Relaxed surfaces of ZnLiN (F-43m)

Miller indices refer to the conventional cell with roughly a = 4.9 Å. A slab's termination, or an adsorbate's site, needn't be the most stable one. Unless it was free, the lattice is the bulk crystal's, which may come from another functional.

A (111) slab (6 Li, 6 N and 6 Zn atoms), relaxed in r2SCAN with the first 8 atoms held:
18
Lattice="3.439 0 0 -1.7195 2.9782 0 0 0 29.5035" pbc="T T F"
Zn 0 1.985 11.242
Li 0 0 12.646
N 0 1.985 13.348
Zn 1.719 0.993 14.05
Li 0 1.985 15.454
N 1.719 0.993 16.156
Zn 0 0 16.858
Li 1.719 0.993 18.262
Li 0 1.985 6.94
N 1.719 0.993 7.767
Zn 0 0 8.388
Li 1.719 0.993 9.826
N 0 0 10.588
N 0 0 19.025
Zn 0 1.985 19.669
Li 0 0 21.099
N 0 1.985 21.882
Zn 1.719 0.993 22.442

A (110) slab (9 Li, 9 N and 9 Zn atoms), relaxed in r2SCAN:
27
Lattice="3.439 0 0 0 4.8635 0 0 0 27.8159" pbc="T T F"
Li 0 2.408 6.666
N 1.719 1.177 7.065
Zn 0 0.206 7.255
Zn 1.719 2.417 8.655
N 0 3.635 8.715
Li 1.719 4.811 8.833
Li 0 2.435 10.419
Zn 0 0.015 10.508
N 1.719 1.205 10.476
Zn 1.719 2.41 12.174
N 0 3.636 12.186
Li 1.719 4.84 12.205
N 1.719 1.205 13.908
Li 0 2.425 13.908
Zn 0 4.859 13.908
Zn 1.719 2.41 15.642
N 0 3.636 15.63
Li 1.719 4.84 15.611
Zn 0 0.015 17.308
N 1.719 1.205 17.34
Li 0 2.435 17.397
Li 1.719 4.811 18.983
N 0 3.635 19.101
Zn 1.719 2.417 19.161
Zn 0 0.206 20.561
N 1.719 1.177 20.751
Li 0 2.408 21.15

A (331) slab (10 Li, 10 N and 10 Zn atoms), relaxed in r2SCAN with the first 12 atoms held:
30
Lattice="3.439 0 0 1.7195 7.4951 0 0 0 24.6596" pbc="T T F"
Li 3.439 3.156 10.377
N 1.719 1.972 10.656
Zn 3.439 0.789 10.935
Li 1.719 5.917 11.493
N 3.439 4.734 11.772
Zn 1.719 3.55 12.051
Li 1.719 1.183 12.609
N 0 0 12.888
Zn 3.439 6.312 13.167
Li 3.439 3.945 13.725
N 1.719 2.761 14.003
Zn 3.439 1.578 14.282
Li 3.439 2.62 6.861
N 1.719 1.265 7.365
Zn 3.439 0.398 7.657
Li 1.719 5.081 7.987
N 3.439 3.964 8.428
Zn 1.719 2.809 8.686
Li 1.719 0.391 9.284
N 1.719 6.729 9.506
Zn 3.439 5.524 9.71
Li 1.719 6.637 14.803
N 3.439 5.531 15.234
Zn 1.719 4.341 15.524
Li 1.719 2.012 15.904
N 3.439 0.744 16.258
Zn 3.439 7.21 16.338
N 1.719 3.422 17.355
Zn 3.439 2.382 17.479
Li 3.439 4.663 17.47

A (211) slab (11 Li, 11 N and 11 Zn atoms), relaxed in r2SCAN with the first 9 atoms held:
33
Lattice="3.439 0 0 0 8.4237 0 0 0 23.9875" pbc="T T F"
N 0 0.702 11.001
Zn 0 2.808 11.001
Li 0 7.02 11.001
Zn 1.719 0 11.994
Li 1.719 4.212 11.994
N 1.719 6.318 11.994
Li 0 1.404 12.986
N 0 3.51 12.986
Zn 0 5.616 12.986
Li 0 1.189 6.789
N 0 3.397 7.008
Zn 0 5.193 7.348
Zn 1.719 2.712 7.531
Li 1.719 7.224 7.912
N 1.719 0.728 7.951
N 0 6.385 8.839
Zn 0 0.137 8.981
Li 0 3.693 9.03
Li 1.719 1.502 9.926
Zn 1.719 5.523 9.899
N 1.719 3.514 10.061
N 1.719 0.71 13.921
Zn 1.719 2.73 14.013
Li 1.719 7.179 14.096
Li 0 4.154 14.905
Zn 0 0.353 15.096
N 0 6.307 15.104
Zn 1.719 5.461 15.769
N 1.719 3.518 15.956
Zn 0 2.563 16.61
Li 0 7.265 16.909
N 0 0.681 17.041
Li 1.719 0.862 17.685

A (110) slab (27 Li, 27 N and 27 Zn atoms), relaxed in r2SCAN:
81
Lattice="3.439 0 0 0 14.5904 0 0 0 31.2549" pbc="T T F"
Li 0 2.581 6.906
N 1.719 1.191 7.138
Zn 0 0.227 7.186
Zn 1.719 2.521 8.691
N 0 3.637 8.745
Li 1.719 4.936 8.664
Li 1.719 0.088 8.82
N 0 13.347 8.768
Zn 1.719 12.316 8.865
Li 0 7.139 10.226
Li 0 2.422 10.437
Zn 0 4.807 10.416
N 1.719 6.026 10.439
N 1.719 10.959 10.438
Zn 0 0.041 10.541
N 1.719 1.166 10.537
Li 0 12.248 10.502
Zn 0 9.92 10.632
Li 1.719 4.819 12.149
Zn 1.719 7.222 12.051
N 0 8.524 12.098
Zn 1.719 2.41 12.19
N 0 3.603 12.209
Li 1.719 9.626 12.246
Zn 1.719 12.14 12.24
N 0 13.325 12.223
Li 1.719 14.569 12.234
Li 0 7.263 13.848
N 1.719 1.169 13.932
Li 0 2.415 13.908
Zn 0 4.843 13.885
N 1.719 6.082 13.885
Zn 0 9.703 13.928
N 1.719 10.899 13.91
Li 0 12.137 13.93
Zn 0 14.577 13.934
Zn 1.719 2.409 15.627
N 0 3.63 15.627
Li 1.719 4.83 15.627
Zn 1.719 7.243 15.627
N 0 8.496 15.627
Li 1.719 9.673 15.627
Zn 1.719 12.125 15.627
N 0 13.319 15.627
Li 1.719 14.56 15.627
N 1.719 1.169 17.323
Li 0 2.415 17.347
Zn 0 9.703 17.327
N 1.719 10.899 17.345
Li 0 12.137 17.325
Zn 0 14.577 17.321
Zn 0 4.843 17.369
N 1.719 6.082 17.37
Li 0 7.263 17.407
N 0 3.603 19.046
Li 1.719 9.626 19.009
Zn 1.719 12.14 19.015
N 0 13.325 19.032
Li 1.719 14.569 19.021
Zn 1.719 2.41 19.065
Li 1.719 4.819 19.106
Zn 1.719 7.222 19.204
N 0 8.524 19.156
Zn 0 9.92 20.623
Zn 0 0.041 20.714
N 1.719 1.166 20.718
Li 0 2.422 20.818
Zn 0 4.807 20.838
N 1.719 6.026 20.816
N 1.719 10.959 20.817
Li 0 12.248 20.753
Li 0 7.139 21.029
Li 1.719 0.088 22.435
Zn 1.719 12.316 22.39
N 0 3.637 22.51
N 0 13.347 22.487
Zn 1.719 2.521 22.564
Li 1.719 4.936 22.591
Zn 0 0.227 24.069
N 1.719 1.191 24.117
Li 0 2.581 24.349
